Relaxed point defects in RbTh2As3O12 (C2/c)

Each is one defect in a periodic cell, named by the atoms that it adds and removes. Nearby atoms may have rearranged, and its site needn't be the most stable one. Unless it was free, the lattice is the bulk crystal's, which may come from another functional.

One O vacancy (As18O71Rb6Th12), relaxed in r2SCAN:
107
Lattice="-1.538 -7.1066 8.1182 -9.233 -10.6598 0.0398 0 -21.3197 0" pbc="T T T"
Th -6.405 -24.169 0.304
Th -6.432 -17.078 0.344
Th -6.326 -9.971 0.435
O -6.468 -26.536 0.55
O -6.543 -19.421 0.613
O -6.536 -12.345 0.558
O -0.688 -8.591 0.636
O -0.697 -15.847 0.704
O -0.691 -1.603 0.696
O -3.943 -23.766 0.959
O -3.969 -16.693 0.965
O -3.966 -9.527 1.03
O -6.838 -22.09 1.321
O -6.874 -14.985 1.324
O -6.854 -29.164 1.365
O -4.29 -20.973 1.429
O -4.316 -13.912 1.433
As -5.965 -20.686 1.537
As -5.981 -13.588 1.524
O -4.286 -6.775 1.538
As -5.962 -27.769 1.551
Rb -0.461 -11.377 1.89
O -8.184 -24.64 2.028
As -9.61 -32.672 2.119
O -8.191 -31.738 2.089
As -9.602 -25.575 2.104
O -1.785 -21.058 2.087
As -9.587 -18.512 2.147
O -8.234 -17.484 2.135
O -1.767 -13.953 2.086
Rb -9.556 -29.151 2.227
Rb -9.496 -14.922 2.405
O -1.824 -7.025 2.37
As -3.997 -24.2 2.606
As -3.992 -17.123 2.62
O -5.661 -24.526 2.677
O -5.668 -17.432 2.705
O -3.224 -11.48 2.748
O -5.68 -10.364 2.703
O -3.107 -25.605 2.808
O -3.117 -18.532 2.817
As -3.955 -9.914 2.785
O -6.025 -27.271 3.183
O -5.973 -20.248 3.189
O -6.028 -13.145 3.17
O -9.174 -19.53 3.413
O -9.309 -33.547 3.523
O -9.289 -26.435 3.517
O -3.463 -22.961 3.574
O -3.44 -15.869 3.562
Th -3.549 -20.615 3.823
Th -3.547 -13.466 3.799
Th -3.559 -27.586 3.866
Th -7.205 -25.483 4.391
Th -7.173 -18.42 4.397
Th -7.168 -11.299 4.363
O -7.336 -30.244 4.623
O -7.251 -23.143 4.616
O -7.287 -16.043 4.635
O -1.451 -19.705 4.721
O -1.466 -12.535 4.77
O -1.533 -5.344 4.855
O -4.746 -25.878 5.026
O -4.728 -18.815 5.051
O -4.737 -11.719 5.05
O -5.029 -28.789 5.384
O -7.569 -27.584 5.415
O -7.581 -20.49 5.44
O -7.613 -13.389 5.398
O -5.046 -21.611 5.533
O -5.063 -14.514 5.524
As -6.718 -29.011 5.554
As -6.721 -21.905 5.597
As -6.738 -14.795 5.594
O -8.979 -17.981 5.961
O -8.943 -32.182 6.135
Rb -10.374 -27.657 6.107
O -8.958 -25.054 6.104
O -2.533 -7.365 6.095
As -10.36 -31.245 6.16
As -10.393 -24.133 6.173
O -2.529 -21.537 6.194
As -10.368 -17.043 6.169
O -2.558 -14.431 6.151
Rb -10.248 -34.788 6.456
Rb -10.21 -20.593 6.484
As -4.767 -25.448 6.689
As -4.761 -18.366 6.701
As -4.76 -11.261 6.695
O -6.426 -32.231 6.754
O -6.438 -25.161 6.773
O -6.429 -18.044 6.787
O -3.864 -24.067 6.879
O -3.864 -16.974 6.899
O -3.854 -9.866 6.861
O -6.702 -29.454 7.206
O -6.779 -22.389 7.234
O -6.786 -15.241 7.249
O -10.034 -30.32 7.53
O -10.037 -37.587 7.62
O -4.213 -26.751 7.569
O -10.077 -23.291 7.599
O -4.214 -19.623 7.649
O -4.268 -12.519 7.672
Th -4.297 -29.091 7.869
Th -4.324 -21.974 7.896
Th -4.358 -14.897 7.89
